Relaxed surfaces of MnGePd2 (Fm-3m)

Miller indices refer to the conventional cell with roughly a = 6.2 Å. A slab's termination, or an adsorbate's site, needn't be the most stable one. Unless it was free, the lattice is the bulk crystal's, which may come from another functional.

A (110) slab (4 Ge, 4 Mn and 8 Pd atoms, net moment 17.8 μB), relaxed in RPBE:
16
Lattice="4.444 0 0 0 6.2848 0 0 0 20.946" pbc="T T F"
Mn 0 0 7.078
Ge 0 3.142 7.119
Pd 2.222 1.634 7.243
Pd 2.222 4.651 7.243
Ge 2.222 0 9.281
Pd 0 1.579 9.364
Mn 2.222 3.142 9.403
Pd 0 4.706 9.364
Mn 0 0 11.543
Pd 2.222 1.564 11.582
Pd 2.222 4.721 11.582
Ge 0 3.142 11.665
Pd 0 1.509 13.703
Pd 0 4.776 13.703
Ge 2.222 0 13.827
Mn 2.222 3.142 13.868

A (110) slab with C added as an adsorbate (1 C, 8 Ge, 8 Mn and 16 Pd atoms, net moment 34.4 μB), relaxed in RPBE with the first 16 atoms held:
33
Lattice="4.444 6.2848 0 -4.444 6.2848 0 0 0 20.946" pbc="T T F"
Mn 0 0 5.828
Mn 0 6.285 5.828
Ge 0 3.142 5.869
Ge 0 9.427 5.869
Pd -2.222 4.651 5.993
Pd 2.222 4.651 5.993
Pd -2.222 7.919 5.993
Pd 2.222 7.919 5.993
Ge -2.222 6.285 8.031
Ge 2.222 6.285 8.031
Pd 0 1.579 8.114
Pd 0 4.706 8.114
Pd 0 7.864 8.114
Pd 0 10.991 8.114
Mn -2.222 3.142 8.153
Mn 2.222 3.142 8.153
Ge -0.008 3.143 10.3
Pd -2.267 4.763 10.267
Pd 2.251 4.768 10.265
Pd -2.193 7.803 10.267
Pd 2.177 7.808 10.269
Ge -0.011 9.427 10.319
Mn -0.008 0.069 10.428
Mn -0.008 6.217 10.43
C -0.008 3.144 12.414
Pd -0.008 7.995 12.405
Pd -0.009 10.862 12.404
Mn -1.988 3.144 12.476
Mn 1.974 3.144 12.471
Ge -2.231 6.285 12.594
Ge 2.214 6.284 12.594
Pd -0.008 1.117 12.903
Pd -0.008 5.17 12.906

A (110) slab with C added as an adsorbate (1 C, 8 Ge, 8 Mn and 16 Pd atoms, net moment 34.9 μB), relaxed in RPBE with the first 16 atoms held:
33
Lattice="4.444 6.2848 0 -4.444 6.2848 0 0 0 20.946" pbc="T T F"
Mn 0 0 5.828
Mn 0 6.285 5.828
Ge 0 3.142 5.869
Ge 0 9.427 5.869
Pd -2.222 4.651 5.993
Pd 2.222 4.651 5.993
Pd -2.222 7.919 5.993
Pd 2.222 7.919 5.993
Ge -2.222 6.285 8.031
Ge 2.222 6.285 8.031
Pd 0 1.579 8.114
Pd 0 4.706 8.114
Pd 0 7.864 8.114
Pd 0 10.991 8.114
Mn -2.222 3.142 8.153
Mn 2.222 3.142 8.153
Mn 3.857 6.282 10.245
Mn -0.391 6.277 10.261
Ge -0.451 3.106 10.368
Pd -2.701 7.74 10.417
Pd 1.73 8.017 10.436
Ge -0.477 9.423 10.371
Pd 1.727 4.538 10.464
Pd -2.74 4.823 10.502
Pd -0.548 1.5 12.422
Pd -0.526 4.756 12.422
Pd -0.474 7.808 12.429
Pd -0.498 11.047 12.434
Ge 1.709 6.259 12.522
Mn 1.716 3.179 12.721
C -2.72 4.903 12.737
Mn 1.717 9.272 12.811
Ge -2.725 6.814 13.044

A (110) slab with C added as an adsorbate (1 C, 8 Ge, 8 Mn and 16 Pd atoms, net moment 34.9 μB), relaxed in RPBE with the first 16 atoms held:
33
Lattice="4.444 6.2848 0 -4.444 6.2848 0 0 0 20.946" pbc="T T F"
Mn 0 0 5.828
Mn 0 6.285 5.828
Ge 0 3.142 5.869
Ge 0 9.427 5.869
Pd -2.222 4.651 5.993
Pd 2.222 4.651 5.993
Pd -2.222 7.919 5.993
Pd 2.222 7.919 5.993
Ge -2.222 6.285 8.031
Ge 2.222 6.285 8.031
Pd 0 1.579 8.114
Pd 0 4.706 8.114
Pd 0 7.864 8.114
Pd 0 10.991 8.114
Mn -2.222 3.142 8.153
Mn 2.222 3.142 8.153
Pd 2.222 4.631 10.335
Pd -2.222 4.815 10.334
Mn 0.068 6.291 10.279
Mn 4.376 6.291 10.279
Ge -0.014 3.16 10.361
Pd -2.222 7.758 10.416
Pd 2.222 7.977 10.384
Ge 0.014 9.445 10.361
Pd 0.017 1.531 12.425
Pd 0.032 4.758 12.418
Pd -0.017 7.816 12.425
Pd -0.032 11.043 12.418
Ge 2.222 6.316 12.534
Mn 2.222 3.305 12.712
C -2.222 7.678 12.688
Mn 2.222 9.373 12.658
Ge -2.222 5.768 13.006

A (110) slab with CH3 added as an adsorbate (1 C, 8 Ge, 3 H, 8 Mn and 16 Pd atoms, net moment 34.9 μB), relaxed in RPBE with the first 16 atoms held:
36
Lattice="4.444 6.2848 0 -4.444 6.2848 0 0 0 20.946" pbc="T T F"
Mn 0 0 5.828
Mn 0 6.285 5.828
Ge 0 3.142 5.869
Ge 0 9.427 5.869
Pd -2.222 4.651 5.993
Pd 2.222 4.651 5.993
Pd -2.222 7.919 5.993
Pd 2.222 7.919 5.993
Ge -2.222 6.285 8.031
Ge 2.222 6.285 8.031
Pd 0 1.579 8.114
Pd 0 4.706 8.114
Pd 0 7.864 8.114
Pd 0 10.991 8.114
Mn -2.222 3.142 8.153
Mn 2.222 3.142 8.153
Pd 2.218 4.738 10.295
Mn -0.006 6.283 10.288
Mn 4.438 6.287 10.288
Pd -2.226 7.832 10.295
Ge -0.013 3.142 10.409
Pd -2.231 4.656 10.423
Pd 2.213 7.914 10.423
Ge 0 9.427 10.413
Pd 0.002 1.503 12.442
Pd 0.002 4.782 12.442
Pd -0.022 7.78 12.443
Pd -0.022 11.075 12.443
Ge -2.238 6.31 12.537
Ge 2.206 6.26 12.537
Mn 2.212 3.142 12.567
Mn 2.208 9.427 12.891
C 2.204 9.427 14.94
H -1.722 4.042 15.302
H 2.722 8.528 15.302
H 1.166 9.427 15.302

A (110) slab (8 Ge, 8 Mn and 16 Pd atoms, net moment 35.3 μB), relaxed in RPBE with the first 16 atoms held:
32
Lattice="4.444 6.2848 0 -4.444 6.2848 0 0 0 20.946" pbc="T T F"
Mn 0 0 5.828
Mn 0 6.285 5.828
Ge 0 3.142 5.869
Ge 0 9.427 5.869
Pd -2.222 4.651 5.993
Pd 2.222 4.651 5.993
Pd -2.222 7.919 5.993
Pd 2.222 7.919 5.993
Ge -2.222 6.285 8.031
Ge 2.222 6.285 8.031
Pd 0 1.579 8.114
Pd 0 4.706 8.114
Pd 0 7.864 8.114
Pd 0 10.991 8.114
Mn -2.222 3.142 8.153
Mn 2.222 3.142 8.153
Pd -2.234 4.715 10.334
Pd 2.21 4.723 10.327
Mn -0.012 6.284 10.299
Mn 4.432 6.285 10.299
Pd -2.234 7.846 10.327
Pd 2.21 7.854 10.334
Ge -0.009 3.142 10.413
Ge -0.013 9.427 10.414
Pd -0.013 1.513 12.458
Pd -0.013 4.771 12.458
Pd -0.012 7.797 12.458
Pd -0.012 11.058 12.458
Mn 2.21 3.142 12.615
Ge -2.234 6.287 12.571
Ge 2.21 6.283 12.571
Mn 2.209 9.427 12.624
